Relaxed structures from a DFT study of gaseous MgCp2; name: bis(cyclopentadienyl)magnesium

They can include metastable forms and fragments. An ion may have rearranged or come apart. Learned potentials proposed many of the starting structures.

The neutral form of MgCp2 (10 C, 10 H and 1 Mg atoms, singlet), relaxed in ωB97X-D3(BJ):
21
pbc="F F F"
Mg -0.001 0.001 0
C 0.706 0.12 -2.208
C 1.069 1.337 -1.568
C -0.126 1.999 -1.174
C -1.227 1.191 -1.57
C -0.713 0.03 -2.209
H 1.395 -0.61 -2.637
H 2.085 1.705 -1.42
H -0.187 2.965 -0.671
H -2.282 1.43 -1.425
H -1.304 -0.78 -2.639
C 0.603 0.024 2.242
C 1.253 -1.081 1.627
C 0.252 -1.985 1.176
C -1.017 -1.438 1.513
C -0.8 -0.196 2.171
H 1.095 0.882 2.702
H 2.331 -1.219 1.531
H 0.426 -2.938 0.675
H -1.987 -1.898 1.315
H -1.573 0.463 2.568

The cation of MgCp2 (10 C, 10 H and 1 Mg atoms, charge +1, doublet), relaxed in ωB97X-D3(BJ):
21
pbc="F F F"
Mg 0.029 -0.052 0.08
C 0.862 1.65 -1.45
C -0.47 1.959 -1.194
C -1.268 0.912 -1.76
C -0.38 -0.108 -2.311
C 0.913 0.336 -2.146
H 1.731 2.269 -1.216
H -0.849 2.865 -0.72
H -2.36 0.89 -1.803
H -0.701 -1.02 -2.815
H 1.825 -0.154 -2.491
C -0.894 -1.606 1.43
C -0.929 -0.34 2.104
C 0.409 0.088 2.302
C 1.278 -0.906 1.751
C 0.468 -1.953 1.218
H -1.76 -2.223 1.184
H -1.827 0.172 2.454
H 0.723 0.994 2.823
H 2.368 -0.899 1.796
H 0.832 -2.876 0.765

The anion of MgCp2 (10 C, 10 H and 1 Mg atoms, charge -1, doublet), relaxed in ωB97X-D3(BJ):
21
pbc="F F F"
Mg -0.154 -0.623 -0.358
C -0.06 1.749 -0.922
C -0.925 1.348 -1.974
C -0.161 0.619 -2.919
C 1.17 0.549 -2.448
C 1.239 1.243 -1.21
H -0.337 2.349 -0.052
H -1.993 1.569 -2.043
H -0.549 0.132 -3.816
H 1.996 0.023 -2.933
H 2.135 1.392 -0.603
C 0.419 -0.019 1.936
C 0.93 -1.344 1.932
C -0.171 -2.239 1.944
C -1.359 -1.475 1.933
C -1.001 -0.099 1.922
H 1.011 0.899 1.952
H 1.986 -1.622 1.93
H -0.109 -3.328 1.897
H -2.377 -1.87 1.9
H -1.692 0.747 1.933
